Relaxed surfaces of CsCuSnSe3 (C2/c)

Miller indices refer to the conventional cell with roughly a = 11.4 Å, b = 11.4 Å, c = 22.2 Å, beta = 97.4°. A slab's termination, or an adsorbate's site, needn't be the most stable one. Unless it was free, the lattice is the bulk crystal's, which may come from another functional.

A (312) slab (32 Cs, 32 Cu, 96 Se and 32 Sn atoms), relaxed in r2SCAN+rVV10 with the first 104 atoms held:
192
Lattice="18.2106 0 0 2.7289 23.9387 0 0 0 32.1976" pbc="T T F"
Cu 2.725 4.374 12.607
Cu 11.814 4.361 12.578
Se 13.664 23.716 12.693
Sn 9.106 1.674 12.824
Sn 8.192 19.215 12.759
Se 6.362 21.112 12.889
Cu 5.483 16.527 13.005
Cu 14.573 16.515 12.976
Se 3.579 18.017 13.181
Cs 15.466 20.537 13.157
Se 12.803 18.118 13.396
Se 10.143 15.295 13.493
Se 19.236 15.336 13.479
Se 3.774 6.3 13.625
Se 12.868 6.264 13.65
Cs 6.38 8.761 13.575
Cs 15.475 8.759 13.557
Se 0.846 3.489 13.848
Se 7.275 12.316 13.928
Se 16.389 12.319 13.942
Sn 1.822 7.818 14
Sn 10.928 7.815 14.002
Cs 16.381 1.112 14.089
Se 10.082 3.6 14.085
Cu 8.203 5.118 14.217
Cu 17.324 5.13 14.246
Se 7.278 0.539 14.353
Sn 4.548 19.975 14.415
Sn 5.465 2.439 14.475
Se 2.735 21.875 14.537
Cu 10.899 17.283 14.644
Cu 20.02 17.296 14.673
Se 18.142 18.814 14.805
Cs 11.843 21.302 14.801
Se 11.834 10.095 14.948
Sn 8.191 14.596 14.89
Sn 17.296 14.598 14.888
Se 2.738 10.098 14.962
Se 9.168 18.925 15.042
Se 15.356 16.15 15.24
Cs 3.634 13.653 15.315
Cs 12.749 13.655 15.333
Se 6.24 16.113 15.265
Se 8.987 7.078 15.411
Se 18.08 7.119 15.397
Se 15.421 4.296 15.494
Cs 12.757 1.876 15.733
Se 6.435 4.396 15.709
Cu 4.53 5.886 15.885
Cu 13.651 5.899 15.914
Se 3.651 1.302 16.001
Sn 1.822 3.199 16.131
Sn 19.118 20.74 16.066
Se 17.288 22.637 16.197
Cu 7.289 18.04 16.283
Cu 16.41 18.052 16.312
Se 14.505 19.542 16.489
Cs 8.182 22.062 16.464
Se 5.519 19.643 16.704
Se 2.859 16.82 16.8
Se 11.952 16.861 16.787
Se 14.7 7.825 16.933
Cs 8.19 10.284 16.865
Cs 17.306 10.286 16.883
Se 5.583 7.789 16.957
Se 11.772 5.014 17.155
Se 9.105 13.844 17.249
Se 18.201 13.841 17.236
Sn 3.644 9.34 17.31
Sn 12.748 9.343 17.308
Cs 9.097 2.637 17.396
Se 2.797 5.125 17.392
Cu 0.919 6.643 17.525
Cu 10.04 6.655 17.553
Se 18.204 2.064 17.661
Sn 15.475 21.5 17.722
Sn 16.391 3.964 17.783
Se 13.661 23.4 17.844
Cu 3.615 18.808 17.952
Cu 12.736 18.821 17.981
Se 10.858 20.339 18.113
Cs 4.558 22.827 18.109
Sn 10.012 16.123 18.195
Sn 19.117 16.121 18.198
Se 4.55 11.62 18.256
Se 13.664 11.623 18.269
Se 20.094 20.45 18.35
Se 8.072 17.675 18.548
Cs 5.465 15.18 18.64
Cs 14.56 15.178 18.622
Se 17.166 17.638 18.573
Se 1.703 8.603 18.718
Se 10.796 8.644 18.705
Se 8.137 5.821 18.801
Cs 5.473 3.402 19.041
Se 17.361 5.922 19.017
Cu 6.366 7.424 19.222
Cu 15.456 7.411 19.193
Se 14.577 2.827 19.308
Sn 12.748 4.724 19.439
Sn 11.833 22.265 19.374
Se 7.275 0.223 19.504
Cu 9.125 19.577 19.62
Cu 18.215 19.565 19.591
Se 14.996 15.338 8.828
Se 12.03 1.236 8.915
Sn 15.814 17.925 9.292
Cs 12.368 22.687 9.274
Se 13.652 19.479 9.599
Cu 10.423 2.645 9.895
Se 10.917 16.395 9.875
Se 8.041 13.904 10.122
Se 16.782 14.162 10.104
Cu 13.077 15.515 10.089
Cs 4.338 7.286 10.2
Cs 13.528 7.343 10.181
Sn 18.399 6.316 10.28
Se 1.946 4.473 10.376
Se 11.096 4.823 10.352
Sn 9.07 6.445 10.401
Se 8.197 1.96 10.459
Se 14.249 10.757 10.794
Se 5.163 10.797 10.893
Sn 12.975 0.633 11.132
Sn 11.873 18.403 11.069
Cs 8.459 23.459 11.131
Se 10.1 20.347 11.339
Cu 9.03 15.659 11.372
Cs 19.266 19.79 11.446
Cu 6.731 3.499 11.488
Cs 1.845 12.133 11.508
Se 7.231 17.249 11.534
Se 17.538 22.952 11.473
Cs 10.716 12.096 11.614
Sn 6.198 12.957 11.558
Se 1.039 8.505 11.655
Se 10.077 8.552 11.701
Sn 15.151 12.833 11.706
Cu 17.578 15.554 11.789
Se 16.421 17.574 11.805
Cu 15.206 4.05 11.874
Se 4.389 14.676 11.965
Se 4.544 2.766 12.148
Se 7.231 5.675 12.077
Se 16.512 5.822 12.058
Se 13.399 14.58 12.197
Cs 1.869 0.445 12.509
Se 13.556 2.712 12.519
Se 7.383 21.227 19.678
Cs 19.07 23.494 19.689
Se 7.54 9.359 20.001
Se 16.396 21.173 20.05
Se 4.427 18.116 20.14
Se 13.708 18.264 20.121
Se 16.55 9.263 20.233
Cu 5.734 19.888 20.323
Se 4.518 6.364 20.393
Cu 3.361 8.385 20.409
Sn 5.789 11.106 20.491
Se 10.862 15.386 20.496
Se 19.9 15.433 20.542
Sn 14.741 10.982 20.639
Cs 10.223 11.843 20.584
Se 3.401 0.987 20.725
Se 13.708 6.69 20.664
Cs 19.095 11.806 20.69
Cu 14.208 20.44 20.709
Cs 1.674 4.148 20.752
Cu 11.909 8.28 20.826
Se 10.839 3.592 20.858
Cs 12.481 0.479 21.067
Sn 9.067 5.536 21.128
Sn 7.965 23.306 21.065
Se 15.777 13.142 21.304
Se 6.69 13.182 21.404
Se 12.742 21.979 21.738
Sn 11.869 17.494 21.796
Se 9.843 19.115 21.845
Se 18.994 19.466 21.821
Sn 2.541 17.622 21.918
Cs 7.411 16.595 22.017
Cs 16.601 16.652 21.997
Cu 7.862 8.424 22.109
Se 4.158 9.777 22.094
Se 12.898 10.034 22.076
Se 10.023 7.544 22.322
Cu 10.516 21.294 22.303
Se 7.288 4.46 22.598
Cs 8.572 1.252 22.923
Sn 5.125 6.014 22.905
Se 8.909 22.703 23.282
Se 5.943 8.601 23.37

A (023) slab (24 Cs, 24 Cu, 72 Se and 24 Sn atoms), relaxed in r2SCAN+rVV10 with the first 74 atoms held:
144
Lattice="11.5179 0 0 2.872 27.7679 0 0 0 31.8454" pbc="T T F"
Sn 10.797 14.756 12.432
Se 3.691 12.929 12.698
Se 2.148 19.768 12.734
Sn 12.232 21.971 12.653
Se 9.253 12.841 12.881
Cs 2.155 1.675 13.084
Cu 5.037 10.958 13.123
Cu 10.796 10.989 13.084
Cs 7.919 20.258 13.14
Se 3.493 9.107 13.327
Se 7.926 2.182 13.47
Se 9.451 9.017 13.507
Sn 9.353 27.743 13.562
Sn 5.037 7.191 13.775
Se 4.939 25.916 13.83
Se 3.591 4.984 13.867
Se 10.896 25.827 14.01
Cs 6.471 14.675 14.197
Cu 9.353 23.975 14.214
Cs 9.363 5.49 14.253
Cu 3.594 23.944 14.253
Se 5.136 22.093 14.456
Se 12.242 15.165 14.603
Se 10.699 22.004 14.639
Sn 2.157 12.963 14.684
Sn 3.593 20.177 14.905
Se 6.581 11.177 14.973
Se 5.037 17.971 15
Se 12.142 11.022 15.101
Cs 13.678 27.666 15.33
Cu 2.183 9.183 15.359
Cu 7.892 9.181 15.358
Cs 10.786 18.472 15.379
Se 12.142 7.344 15.615
Se 5.037 0.38 15.732
Se 6.58 7.186 15.743
Sn 6.473 25.948 15.814
Sn 2.158 5.403 16.031
Se 0.722 3.202 16.113
Se 13.569 24.165 16.103
Se 8.007 24.007 16.23
Cs 6.471 3.685 16.516
Cs 9.363 12.879 16.466
Cu 6.448 22.168 16.487
Cu 12.257 22.169 16.488
Se 8.007 20.329 16.745
Se 3.593 13.38 16.845
Sn 5.038 11.174 16.941
Se 13.568 20.173 16.873
Se 9.45 9.347 17.207
Se 7.907 16.185 17.243
Sn 6.473 18.388 17.162
Se 3.495 9.258 17.39
Cu 5.037 7.406 17.593
Cu 10.796 7.375 17.632
Cs 2.16 16.676 17.649
Cs 10.786 25.861 17.592
Se 9.252 5.524 17.836
Se 3.692 5.434 18.016
Se 5.04 26.367 17.978
Sn 3.594 24.16 18.07
Sn 10.795 3.608 18.284
Se 10.698 22.333 18.338
Se 9.35 1.401 18.376
Se 5.138 22.244 18.518
Cs 12.23 11.092 18.705
Cu 3.594 20.393 18.722
Cs 3.604 1.907 18.762
Cu 9.353 20.362 18.761
Se 10.895 18.51 18.964
Se 6.483 11.582 19.111
Se 4.94 18.421 19.147
Sn 7.916 9.38 19.192
Sn 9.352 16.594 19.413
Se 9.202 16.563 8.243
Se 9.198 12.738 8.417
Cu 10.286 14.667 9.118
Se 8.074 1.74 9.367
Se 9.297 8.565 9.482
Cs 3.836 9.55 9.688
Cs 11.721 18.264 9.803
Sn 10.064 10.98 9.922
Se 11.137 25.662 9.954
Sn 7.707 16.613 10.241
Sn 9.499 23.803 10.329
Cu 9.903 27.598 10.3
Se 12.3 14.738 10.393
Se 6.207 18.576 10.516
Se 6.471 14.454 10.627
Se 10.761 21.532 10.587
Cu 8.186 12.725 10.665
Cs 4.867 21.911 10.82
Cs 5.546 3.418 10.91
Se 12.275 10.718 11.095
Se 6.507 10.976 11.179
Sn 9.594 1.875 11.339
Cu 1.734 12.803 11.367
Se 7.841 27.73 11.514
Se 11.12 3.811 11.64
Se 6.361 6.773 11.571
Sn 7.843 8.888 11.583
Se 13.816 27.53 11.656
Cs 3.669 16.451 11.832
Cs 12.18 7.159 11.943
Cu 12.281 25.797 12.04
Se 13.779 23.899 12.244
Se 7.881 23.716 12.296
Se 9.356 16.892 12.415
Cu 6.887 25.797 12.474
Cu 1.744 5.553 19.372
Se 10.792 14.458 19.431
Se 12.268 7.635 19.549
Se 6.37 7.452 19.601
Cu 7.868 5.553 19.806
Cs 7.969 24.191 19.903
Cs 4.962 14.9 20.014
Se 6.333 3.82 20.19
Se 9.029 27.539 20.206
Se 0.79 3.621 20.332
Sn 12.306 22.462 20.262
Se 13.788 24.578 20.275
Sn 7.683 1.707 20.507
Cu 6.897 18.548 20.478
Se 2.124 20.374 20.667
Se 7.874 20.633 20.751
Cs 0.213 0.165 20.936
Cs 3.764 9.439 21.026
Se 2.16 16.896 21.218
Cu 11.963 18.625 21.181
Se 9.388 9.819 21.259
Se 2.424 12.774 21.33
Cu 10.246 3.753 21.545
Sn 10.65 7.548 21.516
Se 7.849 16.613 21.453
Sn 12.442 14.738 21.605
Se 9.012 5.689 21.891
Sn 10.085 20.371 21.923
Cs 8.428 13.086 22.042
Cs 4.795 21.801 22.157
Se 10.852 22.786 22.364
Se 9.203 1.843 22.478
Cu 9.863 16.684 22.728
Se 10.951 18.613 23.429
Se 10.946 14.787 23.603

A (012) slab (24 Cs, 24 Cu, 72 Se and 24 Sn atoms), relaxed in r2SCAN+rVV10:
144
Lattice="11.5179 0 0 -2.887 31.6732 0 0 0 29.4658" pbc="T T F"
Se -0.464 26.468 8.155
Se -0.603 30.357 8.22
Se -0.752 22.191 8.397
Sn -1.962 24.481 8.435
Cs 4.734 23.211 8.752
Cu -1.628 28.331 8.878
Se 3.319 9.707 9.11
Se 3.554 5.427 9.217
Se 3.491 13.578 9.184
Sn 4.785 7.696 9.336
Cs 9.605 6.461 9.65
Cu 4.51 11.55 9.852
Cs 11.401 0.255 10.072
Se 7.846 28.386 10.115
Se 2.203 20.315 10.223
Se 2.251 28.096 10.174
Sn 0.939 30.244 10.17
Se 7.872 24.268 10.327
Cu 0.59 26.425 10.297
Se 2.112 24.52 10.425
Sn 0.723 22.436 10.509
Se 5.296 0.485 10.73
Cs 7.922 20.751 10.75
Cu 6.903 26.33 10.795
Se 0.603 3.55 11.087
Se 0.625 11.306 11.102
Se 6.536 11.541 11.114
Sn 1.956 13.447 11.141
Cs 5.906 15.07 11.067
Se 6.472 7.392 11.211
Cu 2.258 9.613 11.249
Se 0.736 7.706 11.335
Sn 2.152 5.642 11.369
Cs 6.391 3.755 11.485
Cu 7.435 9.442 11.716
Se 0.499 15.359 11.738
Cs 4.982 29.873 11.773
Se 4.948 26.27 12.143
Se 5.092 18.299 12.218
Sn -2.187 28.169 12.175
Se 5.153 22.404 12.254
Cu 3.59 24.246 12.32
Cu 9.31 24.197 12.305
Se -0.747 26.115 12.269
Sn 3.59 20.448 12.413
Se -0.662 30.219 12.416
Se -0.827 22.216 12.484
Cs -0.593 18.577 12.608
Cs 9.436 13.048 12.756
Se 9.411 9.397 13.037
Se 9.367 1.342 13.12
Se 9.192 5.524 13.123
Cu 5.035 7.339 13.18
Cu 10.757 7.364 13.207
Se 3.586 9.266 13.226
Sn 5.031 11.318 13.16
Sn 10.763 3.581 13.311
Se 3.688 5.343 13.335
Se 3.549 13.394 13.382
Cs 3.586 1.732 13.589
Cs 2.09 27.811 13.77
Se 7.851 16.134 14.138
Se 2.087 24.201 14.208
Sn 6.455 26.048 14.154
Se 8.028 20.327 14.294
Cu 0.785 22.166 14.303
Cu 6.452 22.166 14.285
Se 7.975 24.045 14.295
Se 7.823 28.278 14.323
Sn 6.475 18.353 14.421
Se 2.096 20.14 14.393
Cs 0.743 10.992 14.716
Cs 2.129 16.494 14.749
Sn 7.915 9.132 15.045
Se 0.776 7.345 15.073
Se 3.68 30.88 15.143
Se 6.415 3.44 15.171
Cu 2.087 5.319 15.163
Cu 7.938 5.319 15.181
Se 6.362 7.158 15.172
Sn 7.935 1.437 15.312
Se 0.785 3.284 15.258
Se 6.539 11.351 15.328
Cs -2.105 31.347 15.696
Cs -0.714 25.753 15.877
Se -0.677 14.091 16.084
Se -0.816 22.143 16.131
Se -0.714 18.219 16.239
Sn 3.627 23.905 16.155
Sn 9.359 16.167 16.305
Cu 3.633 20.121 16.259
Cu 9.355 20.146 16.286
Se 5.198 21.961 16.343
Se 5.023 26.143 16.345
Se 4.979 18.088 16.429
Cs 4.954 14.437 16.709
Cs 3.465 8.908 16.858
Se 3.699 5.269 16.982
Se 0.647 28.94 17.05
Cu 10.8 3.239 17.146
Sn 10.8 7.037 17.053
Se 3.619 1.37 17.197
Cu 5.08 3.288 17.161
Se 9.237 5.081 17.212
Se 9.298 9.187 17.247
Se 9.442 1.215 17.323
Sn 2.172 30.99 17.291
Se 2.373 12.126 17.727
Cs 6.521 29.285 17.693
Cu 6.955 18.043 17.75
Cs 7.999 23.73 17.981
Se 2.136 19.779 18.131
Sn 0.72 21.843 18.097
Cu 0.614 17.872 18.216
Sn 0.916 14.038 18.325
Se 7.918 20.094 18.255
Cs 8.484 12.415 18.399
Se 7.854 15.944 18.352
Se 2.247 16.179 18.364
Se 2.269 23.935 18.379
Cu 7.487 1.156 18.67
Cs 6.467 6.734 18.715
Se -2.424 27 18.735
Se 0.76 2.965 19.041
Sn 2.149 5.049 18.957
Se 6.517 3.217 19.139
Cu 2.282 1.06 19.169
Se 0.669 7.171 19.243
Sn -0.954 28.914 19.295
Se -2.266 31.063 19.292
Cs 2.989 27.231 19.394
Se 3.657 30.772 19.351
Cu 9.88 15.935 19.614
Cs 4.785 21.024 19.815
Sn 9.605 19.789 20.13
Se -0.682 22.058 20.249
Se -0.619 13.907 20.282
Se -0.447 17.778 20.356
Cu 1.613 30.827 20.588
Cs 9.656 4.274 20.714
Sn 4.834 3.005 21.031
Se 3.624 5.294 21.069
Se 0.588 28.801 21.246
Se 3.336 1.017 21.311

A (011) slab (24 Cs, 24 Cu, 72 Se and 24 Sn atoms), relaxed in r2SCAN+rVV10 with the first 76 atoms held:
144
Lattice="11.5179 0 0 -2.887 24.6017 0 0 0 33.1582" pbc="T T F"
Sn 5.038 10.758 12.682
Cu 3.594 20.147 12.744
Sn 2.158 4.918 12.846
Cu -2.165 20.124 12.788
Cs 7.919 23.98 13.165
Se 0.722 2.77 13.33
Se 9.45 9.011 13.279
Se -0.623 18.341 13.327
Se 3.495 8.957 13.475
Se 4.94 18.287 13.523
Se 2.15 24.528 13.472
Cs 6.471 3.318 13.637
Cu 5.037 7.174 14.014
Sn 0.714 22.38 13.956
Cu -0.722 7.15 14.058
Sn 9.352 16.54 14.12
Cs 0.712 11.001 14.432
Se 9.252 5.368 14.597
Se -0.721 14.389 14.617
Se 7.81 20.68 14.566
Se 6.483 11.558 14.741
Se 2.248 20.548 14.721
Se 3.692 5.313 14.791
Cs 5.027 14.951 14.898
Sn 7.916 9.407 15.224
Cu 0.689 18.787 15.31
Cu 6.498 18.788 15.311
Sn 10.795 3.566 15.389
Cs 5.027 22.62 15.72
Se 0.822 7.705 15.836
Se 9.35 1.414 15.884
Se 2.248 17.026 15.9
Se 6.383 7.576 15.99
Se -0.719 23.188 16.006
Se 7.809 16.897 16.055
Cs 3.604 1.982 16.17
Sn -2.165 21.035 16.501
Cu 2.133 5.813 16.58
Cu 7.941 5.815 16.58
Sn 0.715 15.194 16.666
Cs 3.604 9.651 16.992
Se 2.148 13.044 17.149
Se 4.939 19.289 17.099
Se 6.383 4.054 17.17
Se 0.821 3.922 17.324
Se 9.352 10.213 17.273
Se -0.621 19.234 17.293
Cs 7.919 13.601 17.459
Sn -0.721 8.062 17.771
Cu 9.353 17.451 17.833
Sn 7.917 2.222 17.934
Cu 3.594 17.428 17.877
Cs 2.16 21.284 18.253
Se 6.481 0.074 18.418
Se 3.691 6.315 18.367
Se 5.136 15.645 18.416
Se 9.253 6.261 18.563
Se -0.819 15.591 18.612
Se 7.909 21.832 18.561
Cs 0.712 0.622 18.726
Sn 6.473 19.684 19.045
Cu 5.037 4.455 19.146
Cu 10.796 4.478 19.102
Sn 3.593 13.844 19.208
Cs 6.471 8.305 19.52
Se 3.493 2.672 19.686
Se 5.037 11.693 19.706
Se 2.051 17.984 19.655
Se 0.724 8.862 19.83
Se 8.007 17.852 19.809
Se 9.451 2.617 19.88
Cs -0.732 12.255 19.987
Sn 2.157 6.711 20.313
Cu 0.739 16.092 20.399
Cu 6.448 16.091 20.399
Sn 5.037 0.87 20.478
Se 5.259 20.904 8.118
Se 3.449 11.72 8.266
Cs 5.929 13.727 9.45
Se 3.257 8.028 9.53
Cu 4.484 9.996 9.519
Se 2.287 23.365 9.478
Sn 3.989 19.489 9.628
Se 4.9 17.065 9.755
Cs -0.955 17.421 9.761
Se 0.411 14.175 10.071
Sn 4.91 6.268 10.215
Sn 1.917 12.2 10.166
Cu 6.011 21.002 10.368
Cs 2.6 0.733 10.662
Se 6.547 10.387 10.668
Cu 1.18 21.746 10.745
Se 0.561 10.181 10.845
Se 8.017 19.695 10.809
Se 3.64 4.089 10.913
Cs 9.505 4.598 11.026
Se 1.89 19.531 10.95
Se 8.231 1.261 11.298
Sn 3.765 23.959 11.392
Cu 2.111 8.571 11.552
Sn 6.522 17.845 11.626
Cs 9.386 12.322 11.828
Cu 7.498 8.656 11.962
Se -0.83 21.998 11.994
Se 0.614 6.74 12.093
Se 7.912 15.689 12.073
Se 6.505 6.577 12.183
Se 3.551 12.829 12.279
Se 5.115 21.968 12.291
Cs 2.141 16.202 12.397
Cs -0.779 20.102 20.742
Se 7.902 14.198 20.777
Se 0.636 23.417 20.85
Se 6.508 5.034 20.986
Se 0.622 4.884 21.065
Se 5.028 20.42 21.115
Cu 7.496 2.946 21.208
Se 2.063 14.232 21.161
Cs 6.485 23.859 21.35
Cu 2.125 3.058 21.626
Sn 3.605 18.227 21.616
Sn 6.614 12.236 21.827
Se 8.197 10.34 21.918
Cu 9.448 15.344 21.894
Cs 9.515 7.018 22.14
Se 3.636 7.576 22.233
Se 0.553 1.454 22.305
Se -0.589 16.947 22.282
Se 5.203 16.43 22.365
Se 6.547 1.204 22.492
Cs 2.525 11.003 22.77
Sn 4.883 5.38 22.918
Cu 3.767 14.632 22.887
Sn -0.985 24.038 22.995
Se -2.475 22.058 23.119
Cs 7.754 18.717 23.402
Cu 4.49 1.636 23.628
Se 3.271 3.604 23.65
Cs 2.916 22.326 23.645
Se 5.24 12.945 23.784
Se 2.38 18.796 23.804
Sn 0.906 16.686 24.401
Se 2.127 14.51 24.562
Se 0.573 24.511 24.873

A (10-2) slab (24 Cs, 24 Cu, 72 Se and 24 Sn atoms), relaxed in r2SCAN+rVV10:
144
Lattice="11.5173 0 0 0 29.6407 0 0 0 29.5616" pbc="T T F"
Se 10.914 0.42 8.237
Se 0.603 15.241 8.237
Se 11.065 4.302 8.389
Se 0.452 19.122 8.389
Sn 9.579 6.277 8.784
Se 10.813 8.547 8.846
Sn 1.938 21.097 8.784
Se 0.704 23.368 8.846
Cu 9.891 2.408 9.01
Cu 1.627 17.228 9.01
Cs 4.784 7.448 9.185
Cs 6.733 22.268 9.185
Cs 3.029 13.604 9.987
Cs 8.489 28.424 9.987
Sn 0.938 0.436 10.189
Se 7.846 2.311 10.239
Sn 10.579 15.257 10.189
Se 3.672 17.132 10.239
Se 2.252 2.581 10.319
Se 9.266 17.402 10.319
Cu 0.595 4.247 10.532
Cu 10.922 19.067 10.532
Se 9.091 13.329 10.645
Se 2.426 28.15 10.645
Se 7.909 6.426 10.692
Se 3.608 21.247 10.692
Se 2.123 6.132 10.795
Se 2.231 10.288 10.836
Se 9.395 20.952 10.795
Se 9.287 25.108 10.836
Cu 6.936 4.344 11.033
Sn 0.693 8.177 10.976
Cu 4.582 19.165 11.033
Sn 10.824 22.997 10.976
Cs 7.987 10.038 11.197
Cs 3.53 24.858 11.197
Cs 4.991 0.734 11.82
Cs 6.527 15.555 11.82
Sn 9.334 2.396 12.305
Sn 2.183 17.216 12.305
Se 10.852 0.331 12.429
Se 4.968 4.319 12.372
Se 0.665 15.151 12.429
Se 6.549 19.139 12.372
Se 10.778 4.435 12.527
Se 0.74 19.256 12.527
Cu 3.625 6.335 12.686
Cu 9.318 6.348 12.686
Se 5.19 8.178 12.712
Cu 2.199 21.168 12.686
Cu 7.892 21.155 12.686
Se 6.327 22.998 12.712
Se 10.678 8.325 12.965
Sn 3.617 10.1 13.034
Se 5.013 12.345 12.988
Se 0.839 23.145 12.965
Sn 7.901 24.921 13.034
Se 6.504 27.166 12.988
Cs 10.816 11.912 13.414
Cs 0.702 26.732 13.414
Cs 2.105 2.663 13.92
Cs 9.412 17.483 13.92
Se 7.822 2.16 14.441
Sn 6.46 4.399 14.404
Se 3.696 16.98 14.441
Sn 5.057 19.219 14.404
Se 2.095 6.24 14.553
Se 9.422 21.06 14.553
Se 7.981 6.387 14.677
Se 3.537 21.207 14.677
Cu 0.772 8.249 14.781
Cu 6.442 8.249 14.781
Cu 5.076 23.069 14.781
Cu 10.745 23.069 14.781
Se 7.981 10.111 14.884
Se 3.537 24.931 14.884
Se 2.095 10.258 15.009
Se 9.422 25.078 15.009
Se 7.822 14.338 15.121
Se 3.696 29.158 15.121
Sn 6.46 12.099 15.158
Sn 5.057 26.919 15.158
Cs 2.105 13.835 15.642
Cs 9.412 28.655 15.642
Cs 10.816 4.586 16.147
Cs 0.702 19.406 16.147
Sn 3.617 6.397 16.528
Sn 7.901 21.218 16.528
Se 5.013 4.152 16.574
Se 10.678 8.173 16.597
Se 6.504 18.973 16.574
Se 0.839 22.993 16.597
Se 5.19 8.32 16.849
Se 6.327 23.14 16.849
Cu 3.625 10.163 16.876
Cu 9.318 10.15 16.875
Cu 2.199 24.971 16.875
Cu 7.892 24.983 16.876
Se 10.778 12.063 17.035
Se 0.74 26.883 17.035
Se 0.665 1.347 17.132
Se 10.852 16.167 17.132
Se 4.968 12.179 17.19
Se 6.549 26.999 17.19
Sn 9.334 14.102 17.256
Sn 2.183 28.922 17.256
Cs 6.527 0.943 17.742
Cs 4.991 15.763 17.742
Cs 7.987 6.46 18.364
Cs 3.53 21.28 18.364
Cu 6.936 12.153 18.528
Cu 4.582 26.974 18.528
Sn 0.693 8.321 18.585
Sn 10.824 23.141 18.585
Se 2.231 6.21 18.726
Se 9.287 21.031 18.726
Se 2.123 10.366 18.767
Se 9.395 25.186 18.767
Se 9.091 3.168 18.916
Se 7.909 10.071 18.87
Se 2.426 17.989 18.916
Se 3.608 24.892 18.87
Cu 0.595 12.251 19.029
Cu 10.922 27.071 19.029
Se 2.252 13.916 19.242
Se 9.266 28.737 19.242
Se 7.846 14.186 19.323
Se 3.672 29.007 19.323
Sn 10.579 1.241 19.373
Sn 0.938 16.061 19.373
Cs 3.029 2.894 19.575
Cs 8.489 17.714 19.575
Cs 4.784 9.05 20.376
Cs 6.733 23.87 20.376
Cu 9.891 14.09 20.552
Cu 1.627 28.91 20.552
Se 10.813 7.95 20.716
Se 0.704 22.771 20.716
Sn 9.579 10.221 20.778
Sn 1.938 25.041 20.778
Se 11.065 12.196 21.172
Se 0.452 27.016 21.172
Se 0.603 1.257 21.325
Se 10.914 16.078 21.325
